Relaxed point defects in Y2O2Se (P-3m1)

Each is one defect in a periodic cell, named by the atoms that it adds and removes. Nearby atoms may have rearranged, and its site needn't be the most stable one. Unless it was free, the lattice is the bulk crystal's, which may come from another functional.

N in place of one O atom (NO19Se10Y20, charge +1), loosely relaxed in r2SCAN+rVV10:
50
Lattice="-5.7308 -3.3087 -6.783 -5.7308 -3.3087 6.783 -7.6411 6.6174 0" pbc="T T T"
Y -9.575 -1.06 -4.852
Y -5.745 -1.212 -4.803
Y -11.433 2.21 -4.838
O -3.766 -2.162 -4.251
O -13.369 1.139 -4.267
O -9.509 1.139 -4.274
O -7.69 -2.176 -4.25
O -9.668 -1.048 -2.578
O -15.362 2.152 -2.589
O -11.412 2.173 -2.578
O -13.396 -1.056 -2.543
O -7.599 2.226 -2.549
Y -9.591 -5.534 -1.989
Y -7.912 -2.285 -2.03
Y -11.524 -2.166 -1.97
N -5.747 -1.606 -2.032
Y -9.532 1.105 -1.986
Y -13.38 1.156 -2.032
Y -11.219 4.351 -2.023
Y -5.732 1.037 -1.858
Se -5.739 -2.83 -0.413
Se -13.353 -3.301 0.012
Se -9.62 -3.326 0.025
Se -7.715 0.014 0.022
Se -3.763 0.026 0.009
Se -15.239 0.071 -0.006
Se -11.486 0.051 0.021
Se -9.517 3.3 0.008
Se -5.727 3.316 -0.007
Se -7.641 6.603 -0.001
Y -1.936 -1.111 1.943
Y -7.642 -4.378 1.955
Y -13.333 -1.115 1.979
Y -9.571 -1.139 2.006
Y -5.739 -1.026 1.974
Y -11.388 2.188 1.995
Y -7.644 2.218 1.97
O -7.624 -2.192 2.503
O -3.887 -2.242 2.486
O -5.756 1.133 2.528
O -13.339 1.175 2.466
O -9.543 1.082 2.565
O -11.462 -2.411 2.67
O -5.737 -1.064 4.237
O -11.424 2.199 4.245
O -15.168 2.25 4.202
O -9.564 -1.129 4.259
Y -7.626 -2.18 4.805
Y -13.311 1.107 4.782
Y -9.535 1.097 4.832

N in place of one O atom (NO37Se19Y38, charge -1), relaxed in r2SCAN+rVV10:
95
Lattice="9.5514 -3.3087 -6.783 -1.9103 9.9261 -6.783 11.4617 0 6.783" pbc="T T T"
Y 9.554 5.514 -11.594
O 7.64 4.404 -11.034
O 7.64 2.204 -9.32
O 5.733 5.493 -9.324
O 9.543 5.496 -9.326
O 13.366 5.516 -9.322
Y 7.64 4.418 -8.758
Y 11.452 4.419 -8.754
Y 5.769 7.742 -8.769
Y 9.551 1.104 -8.747
Se 7.637 0 -6.788
Se 11.466 0.002 -6.787
Se 5.726 3.309 -6.78
Se 9.552 3.314 -6.789
Se 13.374 3.311 -6.785
Se 3.816 6.615 -6.773
Se 7.64 6.602 -6.752
Se 11.463 6.618 -6.773
Se 15.274 6.613 -6.792
Y 5.73 -1.106 -4.809
Y 9.552 -1.103 -4.758
Y 13.373 -1.104 -4.808
Y 3.824 2.205 -4.805
Y 7.642 2.207 -4.808
Y 11.461 2.209 -4.809
Y 15.28 2.205 -4.806
Y 1.914 5.516 -4.807
Y 5.734 5.515 -4.809
Y 9.549 5.515 -4.81
Y 13.369 5.515 -4.81
Y 17.189 5.514 -4.809
Y 3.822 8.825 -4.811
Y 7.642 8.823 -4.813
O 7.588 -2.238 -4.278
O 11.515 -2.236 -4.277
O 9.553 1.165 -4.276
O 5.726 1.105 -4.247
O 13.378 1.108 -4.248
O 17.191 1.106 -4.239
O 3.821 4.41 -4.237
O 7.642 4.411 -4.237
O 11.462 4.416 -4.242
O 15.275 4.409 -4.245
O 1.913 7.718 -4.243
O 5.728 7.719 -4.236
O 9.554 7.719 -4.233
O 13.369 7.715 -4.242
O 5.717 -1.091 -2.542
N 9.55 -1.103 -2.545
O 13.382 -1.085 -2.539
O 17.187 -1.101 -2.536
O 3.824 2.208 -2.534
O 7.621 2.208 -2.538
O 11.482 2.212 -2.539
O 15.282 2.209 -2.535
O 1.911 5.517 -2.536
O 5.731 5.513 -2.536
O 9.551 5.511 -2.534
O 13.372 5.512 -2.536
O 7.639 8.821 -2.537
O 11.464 8.822 -2.535
Y 11.421 -2.183 -1.986
Y 15.27 -2.202 -1.97
Y 1.913 1.103 -1.962
Y 5.737 1.097 -1.972
Y 9.551 1.058 -1.985
Y 13.366 1.101 -1.972
Y 17.191 1.105 -1.967
Y 3.82 4.411 -1.966
Y 7.642 4.4 -1.969
Y 11.461 4.403 -1.97
Y 15.287 4.417 -1.971
Y 5.727 7.721 -1.971
Y 9.552 7.719 -1.967
Y 13.38 7.721 -1.97
Se 3.825 -0.006 -0.007
Se 7.63 0.01 0.032
Se 11.477 0.01 0.035
Se 15.281 0.001 0.004
Se 5.734 3.313 0.004
Se 9.553 3.313 0.013
Se 13.373 3.311 0.009
Se 7.639 6.614 -0.001
Se 11.464 6.61 0
Se 9.548 9.92 -0.005
Y 13.371 -1.102 1.976
Y 7.641 2.203 1.976
Y 11.463 2.203 1.977
Y 9.554 5.512 1.976
O 5.729 1.103 2.546
O 11.465 4.413 2.547
O 9.551 1.105 2.552
O 13.38 1.106 2.553
O 11.462 2.205 4.249
Y 9.549 1.103 4.82
